Relaxed surfaces of SiC (P63mc)

Miller indices refer to the conventional cell with roughly a = 3.1 Å, c = 10.1 Å. A slab's termination, or an adsorbate's site, needn't be the most stable one. Unless it was free, the lattice is the bulk crystal's, which may come from another functional.

A (11-20) slab with CO added as an adsorbate (C49OSi48), relaxed in r2SCAN with the first 48 atoms held:
98
Lattice="-10.6613 0 0 -5.3306 -10.0762 0 0 0 21.4141" pbc="T T F"
C -13.319 -8.228 5.581
C -7.989 -8.228 5.581
C -8.003 -3.19 5.581
C -2.673 -3.19 5.581
C -11.582 -5.735 5.684
C -6.251 -5.735 5.684
C -9.74 -0.697 5.684
C -4.41 -0.697 5.684
Si -13.499 -9.967 5.816
Si -8.168 -9.967 5.816
Si -13.154 -4.929 5.816
Si -7.824 -4.929 5.816
Si -11.741 -7.468 5.866
Si -6.411 -7.468 5.866
Si -9.581 -2.43 5.866
Si -4.251 -2.43 5.866
C -10.642 -8.215 7.142
C -5.311 -8.215 7.142
Si -14.211 -7.569 7.072
Si -8.88 -7.569 7.072
C -8.894 -5.685 7.118
C -3.563 -5.685 7.118
Si -10.65 -5.056 7.116
Si -5.32 -5.056 7.116
C -10.681 -3.176 7.142
C -5.35 -3.176 7.142
Si -7.111 -2.53 7.072
Si -1.781 -2.53 7.072
C -7.098 -0.647 7.118
C -1.767 -0.647 7.118
Si -5.342 -0.018 7.116
Si -0.011 -0.018 7.116
C -13.33 -8.187 8.671
C -7.999 -8.187 8.671
Si -11.548 -7.56 8.709
Si -6.217 -7.56 8.709
C -11.536 -5.665 8.699
C -6.205 -5.665 8.699
Si -13.314 -5.039 8.691
Si -7.983 -5.039 8.691
C -7.993 -3.149 8.671
C -2.662 -3.149 8.671
Si -9.775 -2.521 8.709
Si -4.444 -2.521 8.709
C -9.787 -0.627 8.699
C -4.456 -0.627 8.699
Si -8.009 0 8.691
Si -2.678 0 8.691
C -10.668 -8.187 10.241
C -5.322 -8.199 10.246
Si -14.201 -7.557 10.224
Si -8.889 -7.559 10.202
C -8.866 -5.666 10.217
C -3.539 -5.663 10.22
Si -10.648 -5.041 10.221
Si -5.313 -5.036 10.223
C -10.66 -3.155 10.235
C -5.33 -3.147 10.24
Si -7.111 -2.519 10.204
Si -1.78 -2.52 10.202
C -7.123 -0.622 10.217
C -1.787 -0.625 10.216
Si -10.667 -0.017 10.233
Si -5.343 0 10.224
C -13.32 -8.199 11.792
C -7.981 -8.213 11.772
Si -11.547 -7.567 11.837
Si -6.238 -7.566 11.768
C -11.557 -5.677 11.794
C -6.215 -5.692 11.808
Si -7.978 -5.057 11.803
Si -13.317 -5.044 11.804
C -8.014 -3.184 11.768
C -2.691 -3.17 11.755
Si -9.774 -2.541 11.82
Si -4.449 -2.522 11.833
C -9.765 -0.664 11.774
C -4.427 -0.638 11.791
Si -8.01 -0.015 11.803
Si -2.666 -0.023 11.803
Si -9.089 -7.462 13.044
Si -6.912 -2.436 13.041
Si -10.833 -9.968 13.096
Si -10.492 -4.917 13.103
Si -5.113 -4.916 13.094
Si -1.626 -2.443 13.065
C -5.298 -8.209 13.203
Si -14.199 -7.423 13.24
C -8.919 -5.731 13.233
C -7.066 -0.708 13.214
Si -0.1 -0.134 13.244
C -10.661 -8.226 13.328
C -3.529 -5.666 13.29
C -10.681 -3.171 13.322
C -5.333 -3.185 13.319
C -1.78 -0.709 13.254
C -15.342 -8.898 14.231
O -14.163 -8.401 14.661

A (11-20) slab with CO added as an adsorbate (C49OSi48), relaxed in r2SCAN with the first 48 atoms held:
98
Lattice="-10.6613 0 0 -5.3306 -10.0762 0 0 0 21.4141" pbc="T T F"
C -13.319 -8.228 5.581
C -7.989 -8.228 5.581
C -8.003 -3.19 5.581
C -2.673 -3.19 5.581
C -11.582 -5.735 5.684
C -6.251 -5.735 5.684
C -9.74 -0.697 5.684
C -4.41 -0.697 5.684
Si -13.499 -9.967 5.816
Si -8.168 -9.967 5.816
Si -13.154 -4.929 5.816
Si -7.824 -4.929 5.816
Si -11.741 -7.468 5.866
Si -6.411 -7.468 5.866
Si -9.581 -2.43 5.866
Si -4.251 -2.43 5.866
C -10.642 -8.215 7.142
C -5.311 -8.215 7.142
Si -14.211 -7.569 7.072
Si -8.88 -7.569 7.072
C -8.894 -5.685 7.118
C -3.563 -5.685 7.118
Si -10.65 -5.056 7.116
Si -5.32 -5.056 7.116
C -10.681 -3.176 7.142
C -5.35 -3.176 7.142
Si -7.111 -2.53 7.072
Si -1.781 -2.53 7.072
C -7.098 -0.647 7.118
C -1.767 -0.647 7.118
Si -5.342 -0.018 7.116
Si -0.011 -0.018 7.116
C -13.33 -8.187 8.671
C -7.999 -8.187 8.671
Si -11.548 -7.56 8.709
Si -6.217 -7.56 8.709
C -11.536 -5.665 8.699
C -6.205 -5.665 8.699
Si -13.314 -5.039 8.691
Si -7.983 -5.039 8.691
C -7.993 -3.149 8.671
C -2.662 -3.149 8.671
Si -9.775 -2.521 8.709
Si -4.444 -2.521 8.709
C -9.787 -0.627 8.699
C -4.456 -0.627 8.699
Si -8.009 0 8.691
Si -2.678 0 8.691
Si -15.979 -10.072 10.223
C -10.669 -8.186 10.241
C -5.323 -8.188 10.248
Si -14.198 -7.565 10.216
Si -8.899 -7.534 10.189
C -8.876 -5.65 10.211
C -3.538 -5.669 10.217
Si -10.654 -5.041 10.231
Si -5.32 -5.042 10.221
C -5.34 -3.157 10.228
Si -7.123 -2.519 10.213
Si -1.781 -2.537 10.224
C -7.129 -0.627 10.222
C -1.759 -0.628 10.214
Si -5.347 -0.002 10.222
C -10.663 -3.149 10.253
Si -8.047 -10.009 11.656
C -7.987 -8.163 11.745
C -4.414 -0.648 11.718
C -13.295 -8.229 11.792
Si -6.222 -7.559 11.828
C -11.552 -5.696 11.814
C -6.237 -5.688 11.788
Si -13.311 -5.066 11.796
Si -7.993 -5.041 11.8
C -8.034 -3.165 11.785
C -2.686 -3.183 11.773
Si -4.45 -2.54 11.8
C -9.761 -0.66 11.818
Si -7.948 -0.033 11.85
Si -11.517 -7.599 11.879
Si -9.805 -2.539 11.865
Si -5.483 -9.961 13.082
Si -14.395 -7.486 13.064
Si -9.084 -7.438 13.057
Si -10.503 -4.907 13.123
Si -5.159 -4.939 13.083
Si -6.905 -2.435 13.065
C -3.59 -5.754 13.224
C -8.919 -5.701 13.24
Si -1.748 -2.537 13.246
C -6.948 -0.703 13.239
C -1.833 -0.585 13.203
Si -10.586 -10.074 13.266
C -10.605 -8.273 13.339
C -5.337 -8.235 13.335
C -5.333 -3.215 13.281
C -10.731 -3.158 13.37
C -2.77 -1.15 14.109
O -3.962 -0.759 14.369

A (11-20) slab with CO added as an adsorbate (C49OSi48), relaxed in r2SCAN with the first 48 atoms held:
98
Lattice="-10.6613 0 0 -5.3306 -10.0762 0 0 0 21.4141" pbc="T T F"
C -13.319 -8.228 5.581
C -7.989 -8.228 5.581
C -8.003 -3.19 5.581
C -2.673 -3.19 5.581
C -11.582 -5.735 5.684
C -6.251 -5.735 5.684
C -9.74 -0.697 5.684
C -4.41 -0.697 5.684
Si -13.499 -9.967 5.816
Si -8.168 -9.967 5.816
Si -13.154 -4.929 5.816
Si -7.824 -4.929 5.816
Si -11.741 -7.468 5.866
Si -6.411 -7.468 5.866
Si -9.581 -2.43 5.866
Si -4.251 -2.43 5.866
C -10.642 -8.215 7.142
C -5.311 -8.215 7.142
Si -14.211 -7.569 7.072
Si -8.88 -7.569 7.072
C -8.894 -5.685 7.118
C -3.563 -5.685 7.118
Si -10.65 -5.056 7.116
Si -5.32 -5.056 7.116
C -10.681 -3.176 7.142
C -5.35 -3.176 7.142
Si -7.111 -2.53 7.072
Si -1.781 -2.53 7.072
C -7.098 -0.647 7.118
C -1.767 -0.647 7.118
Si -5.342 -0.018 7.116
Si -0.011 -0.018 7.116
C -13.33 -8.187 8.671
C -7.999 -8.187 8.671
Si -11.548 -7.56 8.709
Si -6.217 -7.56 8.709
C -11.536 -5.665 8.699
C -6.205 -5.665 8.699
Si -13.314 -5.039 8.691
Si -7.983 -5.039 8.691
C -7.993 -3.149 8.671
C -2.662 -3.149 8.671
Si -9.775 -2.521 8.709
Si -4.444 -2.521 8.709
C -9.787 -0.627 8.699
C -4.456 -0.627 8.699
Si -8.009 0 8.691
Si -2.678 0 8.691
Si -10.673 -10.073 10.224
C -10.664 -8.181 10.248
C -5.334 -8.189 10.244
Si -14.214 -7.561 10.207
Si -8.878 -7.559 10.207
C -8.869 -5.664 10.218
C -3.537 -5.666 10.216
Si -10.647 -5.04 10.222
Si -5.317 -5.045 10.226
C -10.663 -3.154 10.239
C -5.326 -3.152 10.243
Si -7.105 -2.521 10.2
Si -1.783 -2.517 10.203
C -7.117 -0.626 10.213
C -1.792 -0.625 10.215
Si -0.008 -0.002 10.229
C -13.304 -8.208 11.777
C -7.975 -8.211 11.778
Si -11.544 -7.559 11.85
C -11.552 -5.664 11.808
C -6.225 -5.696 11.803
Si -13.319 -5.057 11.801
Si -7.979 -5.06 11.799
C -8.015 -3.179 11.767
C -2.689 -3.18 11.766
Si -9.771 -2.513 11.803
Si -4.448 -2.528 11.839
C -9.767 -0.642 11.77
C -4.437 -0.643 11.798
Si -8.014 -0.015 11.786
Si -2.674 -0.014 11.802
Si -6.2 -7.59 11.862
Si -6.912 -2.43 13.037
Si -1.618 -2.416 13.048
Si -10.841 -9.962 13.099
Si -14.411 -7.474 13.063
Si -9.074 -7.464 13.052
Si -10.477 -4.908 13.112
Si -5.155 -4.931 13.099
Si -5.424 -10.044 13.214
C -8.913 -5.726 13.243
C -3.583 -5.735 13.237
C -7.09 -0.696 13.234
C -1.745 -0.69 13.216
C -5.31 -8.258 13.348
C -10.654 -8.224 13.339
C -5.339 -3.19 13.329
C -10.668 -3.146 13.335
C -9.991 -0.96 14.754
O -9.694 -1.202 15.819

A (11-20) slab with CO added as an adsorbate (C49OSi48), relaxed in r2SCAN with the first 48 atoms held:
98
Lattice="-10.6613 0 0 -5.3306 -10.0762 0 0 0 21.4141" pbc="T T F"
C -13.319 -8.228 5.581
C -7.989 -8.228 5.581
C -8.003 -3.19 5.581
C -2.673 -3.19 5.581
C -11.582 -5.735 5.684
C -6.251 -5.735 5.684
C -9.74 -0.697 5.684
C -4.41 -0.697 5.684
Si -13.499 -9.967 5.816
Si -8.168 -9.967 5.816
Si -13.154 -4.929 5.816
Si -7.824 -4.929 5.816
Si -11.741 -7.468 5.866
Si -6.411 -7.468 5.866
Si -9.581 -2.43 5.866
Si -4.251 -2.43 5.866
C -10.642 -8.215 7.142
C -5.311 -8.215 7.142
Si -14.211 -7.569 7.072
Si -8.88 -7.569 7.072
C -8.894 -5.685 7.118
C -3.563 -5.685 7.118
Si -10.65 -5.056 7.116
Si -5.32 -5.056 7.116
C -10.681 -3.176 7.142
C -5.35 -3.176 7.142
Si -7.111 -2.53 7.072
Si -1.781 -2.53 7.072
C -7.098 -0.647 7.118
C -1.767 -0.647 7.118
Si -5.342 -0.018 7.116
Si -0.011 -0.018 7.116
C -13.33 -8.187 8.671
C -7.999 -8.187 8.671
Si -11.548 -7.56 8.709
Si -6.217 -7.56 8.709
C -11.536 -5.665 8.699
C -6.205 -5.665 8.699
Si -13.314 -5.039 8.691
Si -7.983 -5.039 8.691
C -7.993 -3.149 8.671
C -2.662 -3.149 8.671
Si -9.775 -2.521 8.709
Si -4.444 -2.521 8.709
C -9.787 -0.627 8.699
C -4.456 -0.627 8.699
Si -8.009 0 8.691
Si -2.678 0 8.691
Si -10.669 -10.067 10.219
C -10.66 -8.185 10.243
Si -14.204 -7.567 10.211
Si -8.878 -7.555 10.21
C -8.861 -5.66 10.22
C -3.54 -5.67 10.218
Si -5.317 -5.054 10.217
Si -10.646 -5.048 10.236
C -5.374 -3.169 10.223
Si -7.149 -2.511 10.215
Si -1.759 -2.518 10.204
C -7.122 -0.626 10.217
C -1.78 -0.622 10.206
Si -0.008 -0.002 10.232
C -5.329 -8.178 10.25
C -10.649 -3.155 10.258
Si -4.388 -2.484 11.633
C -2.685 -3.179 11.712
C -4.426 -0.638 11.72
Si -7.995 -10.071 11.786
C -13.293 -8.224 11.782
C -7.965 -8.182 11.771
C -11.549 -5.716 11.809
C -6.215 -5.637 11.826
Si -13.29 -5.055 11.783
Si -8.005 -5.057 11.821
C -8.03 -3.183 11.813
C -9.761 -0.649 11.812
Si -8 -0.025 11.806
Si -11.512 -7.617 11.883
Si -6.202 -7.555 11.857
Si -9.849 -2.531 11.91
Si -5.525 -9.967 13.095
Si -14.388 -7.481 13.053
Si -9.073 -7.476 13.08
Si -5.082 -4.957 13.095
Si -10.531 -4.914 13.135
Si -6.959 -2.406 13.091
C -8.943 -5.726 13.243
Si -1.847 -2.434 13.23
C -7.029 -0.692 13.203
C -1.761 -0.657 13.215
C -5.309 -8.218 13.335
C -3.529 -5.739 13.26
Si -5.346 -0.04 13.267
C -10.605 -8.317 13.354
C -10.825 -3.187 13.37
C -5.223 -3.124 13.37
C -4.159 -2.341 14.086
O -4.447 -1.12 14.385

A (11-20) slab with CO added as an adsorbate (C49OSi48), relaxed in r2SCAN with the first 48 atoms held:
98
Lattice="-10.6613 0 0 -5.3306 -10.0762 0 0 0 21.4141" pbc="T T F"
C -13.319 -8.228 5.581
C -7.989 -8.228 5.581
C -8.003 -3.19 5.581
C -2.673 -3.19 5.581
C -11.582 -5.735 5.684
C -6.251 -5.735 5.684
C -9.74 -0.697 5.684
C -4.41 -0.697 5.684
Si -13.499 -9.967 5.816
Si -8.168 -9.967 5.816
Si -13.154 -4.929 5.816
Si -7.824 -4.929 5.816
Si -11.741 -7.468 5.866
Si -6.411 -7.468 5.866
Si -9.581 -2.43 5.866
Si -4.251 -2.43 5.866
C -10.642 -8.215 7.142
C -5.311 -8.215 7.142
Si -14.211 -7.569 7.072
Si -8.88 -7.569 7.072
C -8.894 -5.685 7.118
C -3.563 -5.685 7.118
Si -10.65 -5.056 7.116
Si -5.32 -5.056 7.116
C -10.681 -3.176 7.142
C -5.35 -3.176 7.142
Si -7.111 -2.53 7.072
Si -1.781 -2.53 7.072
C -7.098 -0.647 7.118
C -1.767 -0.647 7.118
Si -5.342 -0.018 7.116
Si -0.011 -0.018 7.116
C -13.33 -8.187 8.671
C -7.999 -8.187 8.671
Si -11.548 -7.56 8.709
Si -6.217 -7.56 8.709
C -11.536 -5.665 8.699
C -6.205 -5.665 8.699
Si -13.314 -5.039 8.691
Si -7.983 -5.039 8.691
C -7.993 -3.149 8.671
C -2.662 -3.149 8.671
Si -9.775 -2.521 8.709
Si -4.444 -2.521 8.709
C -9.787 -0.627 8.699
C -4.456 -0.627 8.699
Si -8.009 0 8.691
Si -2.678 0 8.691
Si -10.674 -10.066 10.222
Si -5.337 -10.074 10.23
Si -14.211 -7.566 10.214
Si -8.871 -7.556 10.212
C -8.865 -5.661 10.224
C -3.533 -5.672 10.217
Si -5.317 -5.057 10.235
Si -10.644 -5.046 10.225
C -10.675 -3.164 10.228
C -5.328 -3.16 10.241
Si -7.1 -2.518 10.197
Si -1.791 -2.512 10.196
C -7.114 -0.624 10.208
C -1.792 -0.622 10.212
C -10.661 -8.169 10.253
C -5.332 -8.19 10.25
C -2.7 -3.194 11.746
Si -9.751 -2.494 11.715
C -9.761 -0.647 11.741
C -13.293 -8.2 11.781
C -7.972 -8.199 11.788
C -6.218 -5.719 11.822
C -11.538 -5.624 11.839
Si -13.327 -5.069 11.808
Si -7.967 -5.063 11.805
C -8.012 -3.182 11.77
Si -4.459 -2.526 11.831
C -4.437 -0.639 11.785
Si -8.01 -0.01 11.784
Si -2.681 -0.001 11.793
Si -6.177 -7.63 11.901
Si -11.535 -7.544 11.865
Si -6.903 -2.422 13.043
Si -1.703 -2.392 13.033
Si -10.83 -9.956 13.09
Si -14.409 -7.506 13.09
Si -9.069 -7.45 13.064
Si -5.151 -4.939 13.109
C -3.586 -5.756 13.242
Si -10.455 -4.867 13.152
C -7.07 -0.69 13.214
C -1.773 -0.679 13.194
C -10.643 -8.215 13.344
C -8.906 -5.702 13.264
C -5.333 -3.194 13.323
Si -10.711 -0.109 13.315
C -5.277 -8.348 13.375
C -10.668 -3.035 13.354
C -10.103 -1.755 14.371
O -9.562 -1.989 15.396

A (11-20) slab with CO added as an adsorbate (C49OSi48), relaxed in HSE06+D4 with the first 48 atoms held:
98
Lattice="-10.6613 0 0 -5.3306 -10.0762 0 0 0 21.4141" pbc="T T F"
C -13.319 -8.228 5.581
C -7.989 -8.228 5.581
C -8.003 -3.19 5.581
C -2.673 -3.19 5.581
C -11.582 -5.735 5.684
C -6.251 -5.735 5.684
C -9.74 -0.697 5.684
C -4.41 -0.697 5.684
Si -13.499 -9.967 5.816
Si -8.168 -9.967 5.816
Si -13.154 -4.929 5.816
Si -7.824 -4.929 5.816
Si -11.741 -7.468 5.866
Si -6.411 -7.468 5.866
Si -9.581 -2.43 5.866
Si -4.251 -2.43 5.866
C -10.642 -8.215 7.142
C -5.311 -8.215 7.142
Si -14.211 -7.569 7.072
Si -8.88 -7.569 7.072
C -8.894 -5.685 7.118
C -3.563 -5.685 7.118
Si -10.65 -5.056 7.116
Si -5.32 -5.056 7.116
C -10.681 -3.176 7.142
C -5.35 -3.176 7.142
Si -7.111 -2.53 7.072
Si -1.781 -2.53 7.072
C -7.098 -0.647 7.118
C -1.767 -0.647 7.118
Si -5.342 -0.018 7.116
Si -0.011 -0.018 7.116
C -13.33 -8.187 8.671
C -7.999 -8.187 8.671
Si -11.548 -7.56 8.709
Si -6.217 -7.56 8.709
C -11.536 -5.665 8.699
C -6.205 -5.665 8.699
Si -13.314 -5.039 8.691
Si -7.983 -5.039 8.691
C -7.993 -3.149 8.671
C -2.662 -3.149 8.671
Si -9.775 -2.521 8.709
Si -4.444 -2.521 8.709
C -9.787 -0.627 8.699
C -4.456 -0.627 8.699
Si -8.009 0 8.691
Si -2.678 0 8.691
C -10.667 -8.188 10.225
C -5.321 -8.2 10.231
Si -14.205 -7.556 10.207
Si -8.893 -7.558 10.185
C -8.872 -5.668 10.201
C -3.545 -5.664 10.202
Si -10.648 -5.04 10.206
Si -5.314 -5.035 10.208
C -10.661 -3.157 10.219
C -5.331 -3.148 10.224
Si -7.107 -2.518 10.187
Si -1.775 -2.519 10.185
C -7.118 -0.623 10.2
C -1.781 -0.626 10.199
Si -10.667 -0.015 10.217
Si -5.343 0.001 10.208
C -7.981 -8.214 11.745
Si -6.243 -7.564 11.737
C -8.014 -3.186 11.74
C -2.691 -3.172 11.726
C -9.758 -0.666 11.743
C -13.321 -8.2 11.761
Si -11.552 -7.566 11.805
C -11.563 -5.679 11.766
C -6.222 -5.693 11.78
Si -7.98 -5.058 11.772
Si -13.32 -5.045 11.772
Si -9.77 -2.54 11.787
Si -4.445 -2.52 11.802
C -4.421 -0.64 11.764
Si -8.008 -0.015 11.772
Si -2.663 -0.024 11.773
Si -10.836 -9.966 13.047
Si -9.101 -7.459 12.993
Si -5.114 -4.914 13.046
Si -6.903 -2.432 12.991
Si -1.616 -2.441 13.013
Si -10.491 -4.914 13.053
C -5.302 -8.212 13.164
Si -14.206 -7.421 13.195
C -8.926 -5.733 13.194
C -3.536 -5.667 13.25
C -7.061 -0.709 13.175
C -1.775 -0.714 13.216
Si -0.101 -0.133 13.194
C -10.662 -8.229 13.285
C -10.68 -3.173 13.28
C -5.333 -3.187 13.277
C -15.342 -8.901 14.179
O -14.176 -8.403 14.611
